Relaxed surfaces of AgK2RbAl4O8 (P212121)

Miller indices refer to the conventional cell with roughly a = 5.4 Å, b = 10.8 Å, c = 15.4 Å. A slab's termination, or an adsorbate's site, needn't be the most stable one. Unless it was free, the lattice is the bulk crystal's, which may come from another functional.

A (011) slab (8 Ag, 32 Al, 16 K, 64 O and 8 Rb atoms), relaxed in r2SCAN+rVV10 with the first 64 atoms held:
128
Lattice="5.3532 0 0 0 18.768 0 0 0 32.6291" pbc="T T F"
Al 3.899 14.608 12.394
Al 1.443 0.472 12.481
O 0.243 4.411 12.458
Al 1.48 10.162 12.545
Al 4.131 5.399 12.643
O 5.134 9.706 12.721
O 5.11 13.381 12.748
O 4.519 16.217 12.673
O 1.918 2.128 12.784
O 5.123 0.241 12.979
O 2.446 8.817 13.154
O 4.594 6.93 13.349
O 2.433 14.445 13.386
O 2.457 18.121 13.413
Al 1.454 3.66 13.49
O 1.842 11.61 13.461
Al 4.156 17.665 13.588
O 2.92 4.648 13.676
Al 4.119 8.586 13.653
Al 1.222 13.219 13.74
K 3.9 2.162 14.638
Ag 1.361 16.281 14.664
K 1.484 6.778 14.758
K 4.13 11.629 14.756
O 0.835 3.374 15.098
O 4.595 17.322 15.26
O 4.306 8.95 15.358
O 0.759 13.36 15.42
Rb 1.165 0.58 15.77
Ag 3.993 5.223 15.837
K 3.869 14.736 15.757
Rb 1.511 10.025 15.858
Al 1.197 3.74 16.771
Al 3.909 17.717 16.842
O 2.358 16.879 16.898
O 3.724 0.683 16.951
O 0.758 5.429 17.02
Al 4.121 8.462 17.025
O 2.896 3.42 17.14
O 2.907 12.533 17.127
Al 1.234 13.081 17.08
O 2.995 7.119 17.161
O 0.23 2.709 17.827
O 0.318 8.123 17.794
O 0.219 11.823 17.815
Al 3.911 2.162 17.875
Al 1.444 6.781 17.93
O 3.435 9.813 17.935
O 1.047 14.559 18.004
Al 1.232 16.293 18.113
O 5.035 17.131 18.057
Al 3.873 11.502 18.184
Rb 4.188 5.217 19.097
Ag 1.316 10.019 19.118
K 1.193 0.506 19.198
Rb 3.842 14.663 19.185
O 3.435 1.882 19.535
O 1.63 6.292 19.597
O 1.919 16.688 19.694
O 3.511 11.869 19.857
K 1.453 3.613 20.199
K 4.16 8.465 20.197
K 1.223 13.08 20.317
Ag 4.037 17.729 20.291
O 2.456 10.597 8.113
O 3.744 13.229 8.204
O 0.776 18.025 8.195
O 3.031 6.449 8.329
Al 1.237 16.414 8.299
Al 3.795 11.573 8.371
O 2.848 15.979 8.419
O 3.049 0.962 8.47
Al 4.12 2.23 8.523
Al 1.422 6.822 8.599
O 0.374 1.979 8.998
O 3.499 3.712 9.027
Al 3.872 14.728 9.043
Al 1.465 0.591 9.066
O 0.303 5.643 9.075
O 0.161 15.347 9.061
O 1.074 8.351 9.226
O 5.117 10.898 9.195
Al 3.944 5.363 9.338
Al 1.301 10.084 9.277
K 1.155 13.115 10.096
Ag 1.384 3.791 10.173
Rb 4.162 17.789 10.175
Rb 3.896 8.521 10.259
O 3.424 14.42 10.725
O 1.592 0.116 10.768
O 1.947 10.505 10.877
O 3.521 5.673 11.02
K 4.213 2.285 11.503
K 1.466 16.188 11.481
K 1.271 6.905 11.647
Ag 3.981 11.611 11.573
Al 3.955 1.948 21.202
Al 1.473 6.66 21.3
O 0.186 10.547 21.316
O 5.239 0.757 21.405
O 5.101 15.792 21.426
Al 1.445 16.276 21.368
O 4.512 3.582 21.495
Al 4.105 11.599 21.459
O 1.941 8.323 21.63
O 5.189 6.355 21.851
O 2.429 14.927 21.957
O 2.534 5.607 22.199
O 2.617 1.574 22.256
O 4.597 13.076 22.26
Al 4.161 5.019 22.421
Al 1.401 9.805 22.382
Al 1.23 0.567 22.547
O 2.823 10.897 22.494
Al 4.118 14.778 22.537
O 1.675 17.638 22.467
K 3.923 7.932 23.442
K 4.165 17.83 23.38
K 1.562 12.99 23.608
Ag 0.05 2.93 24.036
O 0.768 9.488 23.998
Ag 4.454 10.789 24.061
O 0.66 0.947 24.184
O 4.399 4.76 24.162
O 4.283 15.281 24.184
Rb 1.39 6.035 24.596
Rb 1.529 16.114 24.773
K 2.813 2.179 24.856

A (001) slab (4 Ag, 16 Al, 8 K, 32 O and 4 Rb atoms), relaxed in r2SCAN+rVV10:
64
Lattice="5.3532 0 0 0 10.7729 0 0 0 30.5062" pbc="T T F"
Rb 1.37 2.718 7.993
O 0.326 5.572 8.186
K 1.362 8.116 8.185
O 2.221 10.762 8.168
Al 3.762 10.771 8.791
Al 4.214 5.471 8.992
O 4.569 1.403 9.337
O 4.556 9.348 9.305
O 3.453 4.024 9.5
O 3.319 6.782 9.65
Ag 1.366 5.345 10.288
Al 4.158 2.704 10.424
Al 4.078 8.145 10.474
K 1.123 10.717 10.576
O 0.283 3.336 11.177
O 0.177 7.545 11.253
O 2.986 2.196 11.632
O 2.887 8.779 11.617
Al 1.43 2.655 12.334
K 4.169 5.377 12.337
Ag 3.807 0.05 12.449
Al 1.45 8.004 12.363
O 0.711 1.167 12.962
O 1.985 6.579 13.225
O 0.833 9.171 13.513
O 1.658 3.768 13.668
K 3.923 8.095 14.246
Al 1.15 10.752 14.186
Rb 4.171 2.709 14.334
Al 1.486 5.362 14.378
O 2.846 0.09 14.681
O 5.17 5.627 14.868
O 0.183 0.24 15.638
O 2.507 5.477 15.825
Al 3.867 10.749 16.129
Rb 1.182 8.095 16.173
K 1.43 2.709 16.26
Al 4.203 5.365 16.32
O 3.695 9.154 16.838
O 4.52 3.784 16.993
O 3.368 1.193 17.281
O 4.642 6.553 17.544
Al 3.903 2.617 18.143
Ag 1.546 5.436 18.057
Al 3.923 8.042 18.172
K 1.184 10.763 18.17
O 2.466 3.393 18.889
O 2.367 7.582 18.874
O 5.176 2.159 19.253
O 5.071 8.722 19.329
K 4.23 5.331 19.93
Al 1.275 2.759 20.032
Al 1.195 8.09 20.082
Ag 3.987 10.731 20.218
O 2.034 1.395 20.856
O 1.901 9.41 21.006
O 0.797 3.961 21.201
O 0.784 6.79 21.169
Al 1.14 0.084 21.514
Al 1.591 5.385 21.715
O 5.027 0.186 22.32
K 3.991 2.73 22.321
O 3.132 5.376 22.339
Rb 3.983 8.105 22.513

A (102) slab (12 Ag, 48 Al, 24 K, 96 O and 12 Rb atoms), relaxed in r2SCAN+rVV10 with the first 64 atoms held:
192
Lattice="10.7729 0 0 0 18.7299 0 0 0 28.2991" pbc="T T F"
K 5.369 14.172 12.342
K 8.152 0.215 12.443
Rb 8.026 9.566 12.362
Ag 10.747 4.861 12.53
Rb 2.747 0.003 12.645
K 5.404 4.641 12.581
K 2.621 9.449 12.631
Ag 0.026 14.201 12.567
O 0.005 7.314 12.902
O 8.627 12.98 12.932
O 2.126 12.956 13.007
O 5.226 16.848 13.033
O 7.513 2.899 13.118
O 10.613 17.737 13.091
O 3.24 2.875 13.192
O 5.392 8.541 13.223
K 8.007 6.406 13.493
K 0.018 11.214 13.544
Rb 8.133 15.852 13.479
Ag 5.413 1.654 13.558
Ag 5.36 10.994 13.595
K 2.766 15.64 13.682
K 10.755 1.683 13.782
Rb 2.64 6.289 13.763
O 1.06 4.069 14.56
Al 10.658 7.925 14.564
Al 2.846 12.695 14.611
Al 8.191 12.683 14.615
O 4.303 13.656 14.716
O 10.768 15.399 14.738
Al 0.115 17.17 14.735
Al 5.499 17.486 14.656
O 7.08 18.235 14.736
Al 2.582 3.197 14.789
Al 7.927 3.197 14.802
O 9.053 8.59 14.8
O 1.084 9.166 14.85
O 5.547 6.216 14.852
Al 5.274 7.959 14.888
O 3.26 11.012 14.914
O 7.533 11.074 14.866
O 4.326 0.024 15.005
O 9.079 4.501 14.954
O 7.107 13.903 15.239
O 1.72 17.622 15.278
O 9.713 12.771 15.512
O 8.646 1.783 15.603
Al 10.66 4.836 15.629
O 3.693 8.294 15.563
O 2.146 1.721 15.651
O 6.47 3.629 15.667
O 3.666 4.205 15.717
O 0.16 6.578 15.665
Al 2.541 9.598 15.715
Al 7.968 9.598 15.728
O 1.694 13.29 15.781
Al 5.502 14.354 15.781
O 5.381 16.126 15.779
O 9.689 17.869 15.801
Al 2.805 0.111 15.902
Al 8.232 0.1 15.906
Al 0.113 14.039 15.861
Al 5.271 4.87 15.953
O 6.446 8.726 15.957
Rb 7.9 13.01 7.935
Rb 2.91 3.112 8.148
K 2.863 13.09 8.135
K 8.039 3.395 8.157
K 5.298 7.38 8.244
K 5.759 17.379 8.159
Ag 0.064 16.421 8.308
O 10.52 10.325 8.401
Ag 0.168 8.259 8.502
O 2.103 15.822 8.549
O 8.709 16.039 8.475
O 5.183 1.092 8.569
Rb 8.558 0.226 8.74
O 10.505 2.285 8.737
O 3.39 5.822 8.789
O 7.262 5.813 8.756
O 5.36 12.018 8.903
K 7.997 9.471 9.063
K 2.677 18.656 9.243
Rb 2.821 9.549 9.358
Ag 5.433 4.723 9.483
K 10.755 4.755 9.479
Ag 5.367 14.199 9.509
K 10.728 13.939 9.573
Al 10.657 10.88 10.07
Al 5.534 1.678 10.168
O 1.113 7.104 10.154
Al 2.8 15.733 10.16
Al 8.293 15.83 10.172
O 4.454 16.43 10.24
Al 0.134 1.654 10.306
Al 2.695 6.246 10.318
Al 7.855 6.222 10.349
O 9.167 11.797 10.343
O 1.284 11.931 10.316
O 7.196 2.286 10.375
O 9.12 7.467 10.433
O 5.578 9.391 10.357
O 10.746 18.592 10.389
Al 5.344 11.169 10.461
O 7.631 14.204 10.468
O 4.44 3.042 10.627
O 3.1 14.054 10.585
O 1.81 1.995 10.78
O 7.145 17.011 10.776
O 9.793 15.861 11.134
O 8.541 4.82 11.191
O 3.681 7.412 11.22
Al 10.652 7.831 11.226
O 2.268 4.826 11.3
O 6.52 6.837 11.311
O 0.075 9.586 11.251
O 3.826 11.376 11.329
Al 2.563 12.575 11.341
Al 8.029 12.705 11.318
O 1.773 16.521 11.332
O 5.252 0.364 11.351
Al 0.148 17.203 11.445
Al 5.517 17.358 11.366
O 9.833 2.365 11.534
Al 8.252 3.113 11.513
Al 2.879 3.177 11.481
Al 5.288 8.04 11.52
O 6.549 11.811 11.559
Rb 8.012 6.493 16.631
K 5.371 11.152 16.593
K 5.451 1.575 16.801
Ag 0.001 1.858 16.76
Ag 10.769 11.032 16.811
K 8.055 15.93 16.819
K 2.603 6.377 16.855
Rb 2.777 15.65 16.921
O 0.015 4.253 17.291
O 8.637 9.904 17.326
O 2.099 9.865 17.4
O 5.203 13.789 17.421
O 10.599 14.657 17.497
O 7.497 18.586 17.491
O 5.367 5.42 17.646
O 3.207 18.595 17.605
Rb 8.229 12.797 17.971
K 7.981 3.388 18.146
K 0.036 8.022 18.071
Ag 5.428 7.979 18.085
Ag 5.337 17.423 18.162
Rb 2.661 3.265 18.336
K 2.779 12.553 18.267
K 10.722 17.34 18.254
O 0.962 0.993 18.897
Al 10.748 4.891 18.953
Al 2.892 9.579 18.977
Al 8.217 9.657 19.045
O 4.403 10.436 18.952
O 9.373 5.944 19.069
O 0.112 12.304 19.062
Al 0.139 14.067 19.144
Al 5.426 14.359 19.084
Al 7.828 0.02 19.224
Al 2.5 0.16 19.208
O 5.503 3.016 19.168
O 1.355 5.924 19.188
O 3.293 7.896 19.19
O 7.028 15.006 19.203
Al 5.401 4.777 19.315
O 7.517 8.06 19.259
O 4.332 15.682 19.44
O 8.927 1.346 19.459
Al 10.497 1.9 19.632
O 7.119 10.887 19.569
O 1.744 14.549 19.612
Al 2.847 6.388 19.811
Al 7.934 6.495 19.75
Al 5.535 11.387 19.778
O 8.596 17.304 19.803
O 6.263 0.314 19.929
O 9.744 9.734 19.872
Al 0.265 10.807 19.851
Al 5.135 1.558 19.964
O 10.769 3.514 19.988
Al 8.369 15.655 19.989
Al 2.733 15.858 19.967
O 2.068 17.391 19.96
O 3.501 1.22 20.129
O 6.826 5.316 20.127
O 5.113 12.978 20.095
O 3.947 5.192 20.165
O 1.81 10.219 20.156
O 9.676 14.635 20.202

A (021) slab (12 Ag, 48 Al, 24 K, 96 O and 12 Rb atoms), relaxed in r2SCAN+rVV10 with the first 82 atoms held:
192
Lattice="5.3532 0 0 0 32.5697 0 0 0 30.897" pbc="T T F"
Al 1.454 12.536 12.334
K 3.869 4.518 12.433
Al 1.444 28.84 12.37
Ag 4.037 20.674 12.525
O 3.435 23.69 12.588
O 0.318 30.169 12.603
O 4.595 7.142 12.656
O 2.92 13.436 12.78
K 3.9 10.783 13.033
O 4.594 15.722 13.084
Rb 4.188 27.019 13.07
O 2.907 2.026 13.156
O 5.134 18.564 13.231
Al 1.48 19.05 13.186
O 3.435 31.759 13.197
Al 1.234 2.565 13.258
O 2.446 17.591 13.408
O 0.219 1.155 13.625
Rb 1.165 8.953 13.694
K 1.453 25.177 13.696
O 0.835 11.825 13.804
Al 4.119 17.234 13.825
O 1.63 27.919 13.843
Al 3.873 0.747 13.893
O 2.358 6.271 14.112
Al 3.899 23.371 14.244
Al 3.909 7.094 14.285
O 5.11 22.095 14.252
K 1.484 15.194 14.399
Ag 1.316 31.636 14.391
O 1.047 3.739 14.548
O 1.842 20.197 14.459
O 3.724 8.733 14.86
O 4.519 24.844 14.948
Ag 3.993 13.405 15.017
K 4.16 29.848 15.008
Al 1.232 5.378 15.123
Al 1.222 21.67 15.164
O 2.433 22.946 15.155
O 5.035 6.2 15.296
Al 1.197 11.724 15.514
O 3.511 0.647 15.603
O 4.306 17.122 15.565
Al 1.443 27.807 15.582
Rb 3.842 3.518 15.713
K 4.13 19.864 15.711
O 2.896 11.316 15.782
O 5.123 27.45 16
Al 3.911 9.906 16.149
O 0.758 13.283 16.211
Al 4.156 25.991 16.222
O 2.457 26.477 16.176
O 0.23 10.446 16.252
Rb 1.511 18.022 16.337
O 1.918 29.319 16.323
K 1.223 1.688 16.374
O 0.243 31.605 16.627
O 1.919 5.33 16.752
O 2.995 14.872 16.805
O 0.759 21.351 16.819
Ag 1.361 24.367 16.882
K 1.193 7.954 16.974
Al 4.121 16.201 17.037
Al 4.131 32.506 17.073
Al 1.454 30.602 17.417
Al 1.444 14.337 17.454
K 3.869 22.584 17.516
Ag 4.037 6.171 17.608
O 3.435 9.187 17.671
O 0.318 15.666 17.686
O 4.595 25.208 17.739
O 2.92 31.503 17.864
K 3.9 28.85 18.117
O 4.594 1.219 18.168
Rb 4.188 12.516 18.153
O 2.907 20.092 18.239
O 5.134 4.061 18.314
Al 1.48 4.547 18.269
O 3.435 17.255 18.28
Al 1.234 20.632 18.342
O 2.446 3.088 18.491
O 0.219 19.222 18.708
Rb 1.34 12.043 7.035
K 1.677 29.647 7.6
O 2.913 16.446 8.077
O 5.088 0.344 8.17
O 4.361 29.952 8.151
O 3.27 13.5 8.258
O 2.452 32.061 8.315
Al 1.344 0.748 8.389
K 3.714 26.665 8.351
O 0.159 15.546 8.522
Al 1.314 16.77 8.451
Rb 1.054 23.628 8.47
K 1.5 7.469 8.616
O 1.008 26.303 8.636
Al 4.092 31.57 8.749
O 1.499 10.01 8.757
Al 3.82 15.076 8.756
O 2.246 20.86 9.068
O 5.109 4.156 9.25
O 1.754 2.156 9.259
O 1.044 18.192 9.383
Al 3.995 5.358 9.545
K 4.037 11.306 9.483
O 4.44 6.969 9.733
Ag 1.582 13.59 9.696
Al 3.655 21.543 9.69
O 3.719 23.225 9.758
Ag 5.063 28.897 9.809
Al 1.221 3.626 10.037
O 2.411 4.941 9.993
Al 1.203 19.822 10.001
O 4.995 20.623 10.165
K 4.107 1.755 10.431
Rb 3.841 17.95 10.443
Al 1.213 26.212 10.359
Al 1.409 9.822 10.474
O 3.522 15.211 10.522
O 4.247 31.671 10.513
O 2.88 25.801 10.761
Al 4.136 8.031 11.149
O 2.423 8.434 11.096
O 5.146 9.432 11.076
Al 3.91 24.454 11.062
O 0.249 24.885 11.101
O 0.748 27.707 11.203
O 1.981 11.265 11.279
Rb 1.51 32.326 11.292
O 0.265 13.573 11.548
K 1.241 16.2 11.471
O 1.904 19.804 11.629
O 0.822 3.318 11.713
O 2.999 29.377 11.828
Ag 1.379 6.422 11.866
K 1.15 22.533 11.923
Al 4.122 14.43 11.968
Al 4.107 30.687 11.96
Al 4.112 2.757 18.881
Rb 1.135 26.932 18.933
O 0.739 30.083 18.94
O 1.745 13.555 18.966
Al 3.884 18.853 18.96
O 2.397 24.311 19.134
K 1.542 0.693 19.27
O 5.261 7.766 19.298
Al 3.901 8.897 19.342
K 1.395 10.572 19.285
Ag 1.212 17.137 19.276
Al 3.935 25.145 19.366
O 1.741 5.614 19.591
O 0.993 21.804 19.603
O 3.712 26.816 19.874
Ag 3.969 31.151 20.046
O 4.176 10.458 20.101
K 3.951 15.091 20.051
Al 1.287 23.445 20.175
O 2.613 8.182 20.27
O 5.108 24.296 20.333
Al 1.225 7.147 20.357
K 4.066 5.653 20.59
Al 1.097 29.784 20.635
O 4.238 2.581 20.675
Al 1.329 13.519 20.658
O 3.691 18.755 20.746
O 5.071 12.989 20.83
O 2.771 29.352 20.806
O 1.352 15.301 21.114
Al 3.76 27.92 21.238
O 0.035 28.609 21.319
Al 4.066 11.659 21.412
O 2.476 12.471 21.445
O 0.789 31.418 21.365
K 1.804 20.435 21.502
Al 4.401 1.367 21.829
O 1.94 23.251 21.837
Rb 1.395 4.136 21.919
O 0.645 6.672 21.918
Al 4.428 17.81 21.923
Al 1.788 16.562 22.136
Al 1.523 0.011 22.317
O 3.173 0.321 22.311
Ag 2.566 25.211 22.253
O 0.707 17.868 22.385
Rb 4.61 22.918 22.538
K 4.1 8.477 22.629
O 0.517 1.327 22.693
O 3.387 16.715 22.675
O 3.277 27.105 22.718
Ag 1.152 11.357 22.802
O 4.464 10.943 22.944
K 0.669 27.393 23.428
